Relaxed structures: Fm-3m Cu(110) on R-3c IrF3(10-14)

4 cells of Cu(110) on 1 of IrF3(10-14), with [1-10] along [1-210]; the film is strained by +1.4% and −3.2% in the plane and +0.2% along its normal. The learned potential PET-MAD placed the film on the substrate, for up to three pairs of terminations. DFT then relaxed up to 6 Å on each side of the interface, with the rest of the substrate held and the rest of the film rigid, and the same atoms of each slab alone.

The interface (40 Cu, 42 F and 14 Ir atoms), relaxed in r2SCAN+rVV10:
96
Lattice="4.8882 0 0 0 7.2403 0 0 0 44.8" pbc="T T F"
F 1.271 2.891 7.186
F 3.616 6.505 7.18
F 0.888 0.326 8.311
F 3.998 3.947 8.306
Ir 0.012 2.15 8.404
Ir 4.872 5.771 8.402
F 3.28 1.281 9.333
F 1.603 4.904 9.336
F 0.76 2.381 10.232
F 4.125 6.006 10.23
Ir 2.437 1.646 11.107
F 3.308 3.455 11.096
Ir 2.449 5.267 11.107
F 1.577 7.075 11.092
F 4.084 0.902 11.986
F 0.804 4.521 11.986
F 1.655 2.024 12.934
F 3.234 5.644 12.934
Ir 0 1.28 13.79
F 4.023 3.09 13.79
Ir 0 4.9 13.79
F 0.865 6.71 13.79
F 3.234 0.536 14.646
F 1.655 4.156 14.646
F 0.789 1.704 15.585
F 4.099 5.324 15.585
Ir 2.444 0.96 16.441
F 3.309 2.77 16.441
Ir 2.444 4.58 16.441
F 1.579 6.39 16.441
F 4.099 0.216 17.298
F 0.789 3.836 17.298
F 1.655 1.384 18.236
F 3.234 5.004 18.236
Ir 0 0.64 19.093
F 4.023 2.45 19.093
Ir 0 4.26 19.093
F 0.865 6.07 19.093
F 1.655 3.516 19.949
F 3.234 7.136 19.949
F 0.797 1.041 20.886
F 4.091 4.661 20.886
F 3.309 2.08 21.749
F 1.58 5.7 21.749
Ir 2.446 0.27 21.752
Ir 2.442 3.89 21.752
F 0.794 3.141 22.565
F 4.094 6.761 22.565
F 1.671 0.679 23.57
F 3.218 4.299 23.57
F 3.975 1.722 24.367
F 0.913 5.342 24.368
Ir 4.851 3.547 24.506
Ir 0.038 7.168 24.507
F 1.667 2.759 25.213
F 3.222 6.379 25.213
Cu 1.256 1.088 26.407
Cu 3.634 4.708 26.408
Cu 3.699 1.237 26.523
Cu 1.191 4.856 26.523
Cu 2.44 2.998 27.728
Cu 4.872 3.03 27.653
Cu 0.017 6.649 27.652
Cu 2.45 6.619 27.728
Cu 1.216 1.219 28.924
Cu 3.672 4.84 28.924
Cu 3.66 1.196 28.956
Cu 1.228 4.816 28.956
Cu 2.446 3.013 30.216
Cu 4.883 3.006 30.183
Cu 0.004 6.626 30.183
Cu 2.441 6.633 30.216
Cu 1.221 1.196 31.464
Cu 3.666 1.196 31.478
Cu 1.22 4.816 31.478
Cu 3.665 4.816 31.465
Cu 2.443 3.004 32.741
Cu 4.887 3.004 32.741
Cu 2.443 6.625 32.741
Cu 4.887 6.625 32.741
Cu 1.223 1.194 33.982
Cu 3.667 1.194 33.982
Cu 1.223 4.814 33.982
Cu 3.667 4.814 33.982
Cu 0.005 3.005 35.218
Cu 2.449 3.005 35.218
Cu 0.005 6.625 35.218
Cu 2.449 6.625 35.218
Cu 1.226 1.193 36.518
Cu 3.67 1.193 36.518
Cu 1.226 4.813 36.518
Cu 3.67 4.813 36.518
Cu 0.004 3.003 37.654
Cu 2.448 3.003 37.654
Cu 0.004 6.623 37.654
Cu 2.448 6.623 37.654

The slab of R-3c IrF3(10-14) alone (42 F and 14 Ir atoms), relaxed in r2SCAN+rVV10:
56
Lattice="4.8882 0 0 0 7.2403 0 0 0 32" pbc="T T F"
F 3.616 6.505 6.747
F 1.271 2.891 6.753
F 0.888 0.326 7.878
F 3.998 3.947 7.873
Ir 0.012 2.15 7.971
Ir 4.872 5.771 7.969
F 3.28 1.281 8.9
F 1.603 4.904 8.903
F 0.76 2.381 9.799
F 4.125 6.006 9.797
Ir 2.437 1.646 10.674
F 3.308 3.455 10.663
Ir 2.449 5.267 10.674
F 1.577 7.075 10.659
F 4.084 0.902 11.553
F 0.804 4.521 11.553
F 1.655 2.024 12.501
F 3.234 5.644 12.501
Ir 0 1.28 13.357
F 4.023 3.09 13.357
Ir 0 4.9 13.357
F 0.865 6.71 13.357
F 3.234 0.536 14.213
F 1.655 4.156 14.213
F 0.789 1.704 15.152
F 4.099 5.324 15.152
Ir 2.444 0.96 16.008
F 3.309 2.77 16.008
Ir 2.444 4.58 16.008
F 1.579 6.39 16.008
F 4.099 0.216 16.865
F 0.789 3.836 16.865
F 1.655 1.384 17.803
F 3.234 5.004 17.803
Ir 0 0.64 18.66
F 4.023 2.45 18.66
Ir 0 4.26 18.66
F 0.865 6.07 18.66
F 1.655 3.516 19.516
F 3.234 7.136 19.516
F 0.815 1.038 20.453
F 4.074 4.658 20.453
Ir 2.457 0.296 21.334
F 3.308 2.108 21.335
Ir 2.433 3.916 21.334
F 1.581 5.729 21.336
F 0.719 3.234 22.166
F 4.17 6.853 22.167
F 1.597 0.675 23.083
F 3.296 4.294 23.081
Ir 0.036 3.426 24.012
Ir 4.856 7.046 24.011
F 4.016 1.633 24.054
F 0.877 5.253 24.055
F 1.328 2.741 25.221
F 3.558 6.357 25.212

The strained slab of Fm-3m Cu(110) alone (40 Cu atoms), relaxed in r2SCAN+rVV10:
40
Lattice="4.8882 0 0 0 7.2403 0 0 0 25.6" pbc="T T F"
Cu 1.218 1.177 7.183
Cu 3.662 1.177 7.183
Cu 1.218 4.797 7.183
Cu 3.662 4.797 7.183
Cu 2.44 2.987 8.331
Cu 4.884 2.987 8.331
Cu 2.44 6.607 8.331
Cu 4.884 6.607 8.331
Cu 1.217 1.177 9.629
Cu 3.661 1.177 9.629
Cu 1.217 4.797 9.629
Cu 3.661 4.797 9.629
Cu 2.438 2.987 10.877
Cu 4.883 2.987 10.877
Cu 2.438 6.608 10.877
Cu 4.883 6.608 10.877
Cu 1.216 1.177 12.164
Cu 3.66 1.177 12.164
Cu 1.216 4.797 12.164
Cu 3.66 4.797 12.164
Cu 2.437 2.987 13.424
Cu 4.881 2.987 13.424
Cu 2.437 6.608 13.424
Cu 4.881 6.608 13.424
Cu 1.217 1.177 14.665
Cu 3.661 1.177 14.665
Cu 1.217 4.797 14.665
Cu 3.661 4.797 14.665
Cu 2.442 2.988 15.901
Cu 4.886 2.988 15.901
Cu 2.442 6.608 15.901
Cu 4.886 6.608 15.901
Cu 1.22 1.176 17.201
Cu 3.664 1.176 17.201
Cu 1.22 4.796 17.201
Cu 3.664 4.796 17.201
Cu 2.442 2.986 18.337
Cu 4.886 2.986 18.337
Cu 2.442 6.606 18.337
Cu 4.886 6.606 18.337

The interface (40 Cu, 42 F and 14 Ir atoms), relaxed in r2SCAN+rVV10:
96
Lattice="4.8882 0 0 0 7.2403 0 0 0 44.8" pbc="T T F"
F 0.824 5.048 6.874
F 3.458 6.458 7.568
F 3.98 3.789 8.435
F 0.859 0.142 8.472
Ir 4.85 1.953 8.521
Ir 4.877 5.587 8.483
F 3.122 1.358 9.301
F 1.615 4.792 9.424
F 0.802 2.412 10.284
F 4.02 6.077 10.276
Ir 2.428 1.655 11.173
F 3.307 3.461 11.184
Ir 2.432 5.265 11.187
F 1.56 7.078 11.177
F 4.084 0.905 12.05
F 0.795 4.486 12.059
F 1.655 2.024 12.998
F 3.234 5.644 12.998
Ir 0 1.28 13.855
F 4.023 3.09 13.855
Ir 0 4.9 13.855
F 0.865 6.71 13.855
F 3.234 0.536 14.711
F 1.655 4.156 14.711
F 0.789 1.704 15.65
F 4.099 5.324 15.65
Ir 2.444 0.96 16.506
F 3.309 2.77 16.506
Ir 2.444 4.58 16.506
F 1.579 6.39 16.506
F 4.099 0.216 17.363
F 0.789 3.836 17.363
F 1.655 1.384 18.301
F 3.234 5.004 18.301
Ir 0 0.64 19.157
F 4.023 2.45 19.157
Ir 0 4.26 19.157
F 0.865 6.07 19.157
F 1.655 3.516 20.014
F 3.234 7.136 20.014
F 0.812 1.031 20.945
F 4.098 4.692 20.953
F 3.319 2.119 21.822
Ir 2.445 3.932 21.797
F 1.578 5.737 21.841
Ir 2.461 0.3 21.854
F 0.818 3.136 22.645
F 4.066 6.88 22.836
F 1.656 0.675 23.616
F 3.221 4.381 23.581
Ir 4.874 3.605 24.401
F 3.956 1.821 24.485
F 0.878 5.428 24.552
Ir 4.835 0.014 24.857
F 1.553 2.903 25.414
F 3.936 4.075 26.104
Cu 3.076 6.181 26.148
Cu 0.969 1.368 26.728
Cu 3.382 1.356 26.702
Cu 0.837 5.395 26.804
Cu 4.514 3.293 28.01
Cu 2.054 3.355 27.981
Cu 4.509 7.002 28.027
Cu 2.063 6.992 28.127
Cu 3.267 1.577 29.246
Cu 0.841 5.146 29.246
Cu 3.287 5.157 29.201
Cu 0.834 1.576 29.272
Cu 2.064 3.378 30.513
Cu 4.499 3.376 30.507
Cu 2.058 6.982 30.544
Cu 4.501 6.977 30.497
Cu 0.837 1.562 31.788
Cu 3.283 1.559 31.785
Cu 0.837 5.176 31.789
Cu 3.28 5.176 31.78
Cu 2.06 3.368 33.054
Cu 4.504 3.368 33.054
Cu 2.06 6.989 33.054
Cu 4.504 6.989 33.054
Cu 0.839 1.558 34.295
Cu 3.284 1.558 34.295
Cu 0.839 5.179 34.295
Cu 3.284 5.179 34.295
Cu 2.065 3.369 35.531
Cu 4.509 3.369 35.531
Cu 2.065 6.989 35.531
Cu 4.509 6.989 35.531
Cu 0.843 1.557 36.831
Cu 3.287 1.557 36.831
Cu 0.843 5.177 36.831
Cu 3.287 5.177 36.831
Cu 2.065 3.367 37.967
Cu 4.509 3.367 37.967
Cu 2.065 6.987 37.967
Cu 4.509 6.987 37.967

The slab of R-3c IrF3(10-14) alone (42 F and 14 Ir atoms), relaxed in r2SCAN+rVV10:
56
Lattice="4.8882 0 0 0 7.2403 0 0 0 33.6" pbc="T T F"
F 0.824 5.048 7.171
F 3.458 6.458 7.865
F 3.98 3.789 8.732
F 0.859 0.142 8.769
Ir 4.85 1.953 8.818
Ir 4.877 5.587 8.78
F 3.122 1.358 9.599
F 1.615 4.792 9.722
F 0.802 2.412 10.582
F 4.02 6.077 10.573
Ir 2.428 1.655 11.471
F 3.307 3.461 11.481
Ir 2.432 5.265 11.484
F 1.56 7.078 11.475
F 4.084 0.905 12.347
F 0.795 4.486 12.356
F 1.655 2.024 13.296
F 3.234 5.644 13.296
Ir 0 1.28 14.152
F 4.023 3.09 14.152
Ir 0 4.9 14.152
F 0.865 6.71 14.152
F 3.234 0.536 15.008
F 1.655 4.156 15.008
F 0.789 1.704 15.947
F 4.099 5.324 15.947
Ir 2.444 0.96 16.803
F 3.309 2.77 16.803
Ir 2.444 4.58 16.803
F 1.579 6.39 16.803
F 4.099 0.216 17.66
F 0.789 3.836 17.66
F 1.655 1.384 18.598
F 3.234 5.004 18.598
Ir 0 0.64 19.455
F 4.023 2.45 19.455
Ir 0 4.26 19.455
F 0.865 6.07 19.455
F 1.655 3.516 20.311
F 3.234 7.136 20.311
F 4.097 4.687 21.248
F 0.804 1.033 21.254
Ir 2.464 0.293 22.122
F 3.324 2.108 22.12
Ir 2.45 3.923 22.118
F 1.585 5.732 22.117
F 0.844 3.128 23.003
F 4.093 6.785 22.977
F 3.264 4.426 23.87
F 1.797 0.602 23.974
Ir 0.025 0.013 24.765
F 4.033 1.817 24.817
Ir 0.005 3.625 24.799
F 0.892 5.432 24.828
F 1.475 2.804 25.665
F 4.056 4.116 26.414

The interface (40 Cu, 42 F and 14 Ir atoms), relaxed in r2SCAN+rVV10:
96
Lattice="4.8882 0 0 0 7.2403 0 0 0 44.8" pbc="T T F"
F 4.47 1.744 6.627
F 0.384 5.361 6.624
F 0.892 0.145 8.4
Ir 4.884 1.946 8.447
F 3.981 3.764 8.41
Ir 4.88 5.565 8.449
F 3.294 1.272 9.454
F 1.597 4.901 9.454
F 0.8 2.373 10.328
F 4.088 5.992 10.329
Ir 2.45 1.666 11.239
F 3.306 3.479 11.227
Ir 2.436 5.286 11.239
F 1.58 7.099 11.225
F 4.091 0.898 12.109
F 0.796 4.516 12.109
F 1.655 2.024 13.053
F 3.234 5.644 13.053
Ir 0 1.28 13.909
F 4.023 3.09 13.909
Ir 0 4.9 13.909
F 0.865 6.71 13.909
F 3.234 0.536 14.766
F 1.655 4.156 14.766
F 0.789 1.704 15.704
F 4.099 5.324 15.704
Ir 2.444 0.96 16.561
F 3.309 2.77 16.561
Ir 2.444 4.58 16.561
F 1.579 6.39 16.561
F 4.099 0.216 17.417
F 0.789 3.836 17.417
F 1.655 1.384 18.355
F 3.234 5.004 18.355
Ir 0 0.64 19.212
F 4.023 2.45 19.212
Ir 0 4.26 19.212
F 0.865 6.07 19.212
F 1.655 3.516 20.068
F 3.234 7.136 20.068
F 0.825 1.066 20.985
F 4.064 4.687 20.985
Ir 2.465 0.357 21.901
F 3.321 2.176 21.906
Ir 2.424 3.977 21.901
F 1.568 5.796 21.907
F 0.92 3.309 23.074
F 3.97 6.93 23.074
F 1.689 0.875 23.589
F 3.203 4.496 23.587
F 3.951 2.18 24.743
F 0.94 5.801 24.742
Ir 4.844 0.356 24.795
Ir 0.047 3.976 24.795
F 1.356 1.165 26.005
F 3.535 4.786 26.005
Cu 1.231 3.137 26.83
Cu 3.669 6.755 26.833
Cu 3.679 2.893 27.042
Cu 1.222 6.514 27.041
Cu 4.874 1.143 28.245
Cu 0.028 4.764 28.244
Cu 2.452 1.155 28.256
Cu 2.45 4.775 28.256
Cu 1.227 2.94 29.433
Cu 3.675 6.56 29.434
Cu 3.669 2.965 29.491
Cu 1.233 6.585 29.49
Cu 0.005 1.147 30.732
Cu 2.452 1.145 30.741
Cu 0.009 4.767 30.732
Cu 2.45 4.765 30.741
Cu 1.229 2.959 31.991
Cu 3.672 2.956 32.012
Cu 1.229 6.576 32.012
Cu 3.673 6.579 31.991
Cu 0.007 1.148 33.272
Cu 2.451 1.148 33.272
Cu 0.007 4.768 33.272
Cu 2.451 4.768 33.272
Cu 1.231 2.958 34.513
Cu 3.675 2.958 34.513
Cu 1.231 6.578 34.513
Cu 3.675 6.578 34.513
Cu 0.012 1.148 35.748
Cu 2.456 1.148 35.748
Cu 0.012 4.768 35.748
Cu 2.456 4.768 35.748
Cu 1.234 2.957 37.049
Cu 3.678 2.957 37.049
Cu 1.234 6.577 37.049
Cu 3.678 6.577 37.049
Cu 0.012 1.146 38.185
Cu 2.456 1.146 38.185
Cu 0.012 4.767 38.185
Cu 2.456 4.767 38.185

The slab of R-3c IrF3(10-14) alone (42 F and 14 Ir atoms), relaxed in r2SCAN+rVV10:
56
Lattice="4.8882 0 0 0 7.2403 0 0 0 33.6" pbc="T T F"
F 4.47 1.744 6.873
F 0.384 5.361 6.87
F 0.892 0.145 8.646
Ir 4.884 1.946 8.693
F 3.981 3.764 8.655
Ir 4.88 5.565 8.694
F 3.294 1.272 9.699
F 1.597 4.901 9.699
F 0.8 2.373 10.573
F 4.088 5.992 10.575
Ir 2.45 1.666 11.484
F 3.306 3.479 11.472
Ir 2.436 5.286 11.485
F 1.58 7.099 11.47
F 4.091 0.898 12.355
F 0.796 4.516 12.354
F 1.655 2.024 13.298
F 3.234 5.644 13.298
Ir 0 1.28 14.155
F 4.023 3.09 14.155
Ir 0 4.9 14.155
F 0.865 6.71 14.155
F 3.234 0.536 15.011
F 1.655 4.156 15.011
F 0.789 1.704 15.95
F 4.099 5.324 15.95
Ir 2.444 0.96 16.806
F 3.309 2.77 16.806
Ir 2.444 4.58 16.806
F 1.579 6.39 16.806
F 4.099 0.216 17.662
F 0.789 3.836 17.662
F 1.655 1.384 18.601
F 3.234 5.004 18.601
Ir 0 0.64 19.457
F 4.023 2.45 19.457
Ir 0 4.26 19.457
F 0.865 6.07 19.457
F 1.655 3.516 20.314
F 3.234 7.136 20.314
F 0.812 1.064 21.244
F 4.075 4.684 21.243
Ir 2.461 0.35 22.126
F 3.306 2.166 22.127
Ir 2.426 3.97 22.126
F 1.581 5.786 22.127
F 0.697 3.333 22.966
F 4.189 6.952 22.968
F 1.589 0.782 23.86
F 3.295 4.402 23.86
Ir 0.036 3.558 24.818
Ir 4.851 7.177 24.819
F 4.008 1.766 24.86
F 0.879 5.386 24.859
F 1.277 2.921 26.094
F 3.622 6.541 26.102
